Relaxed crystal structures

YbPtP (P-6m2), relaxed in r2SCAN:
{"group": "P-6m2", "cell": {"a": 4.067, "c": 3.996}, "sites": [["Yb", "1a", 0, 0, 0], ["Pt", "1d", "1/3", "2/3", 0.5], ["P", "1f", "2/3", "1/3", 0.5]]}
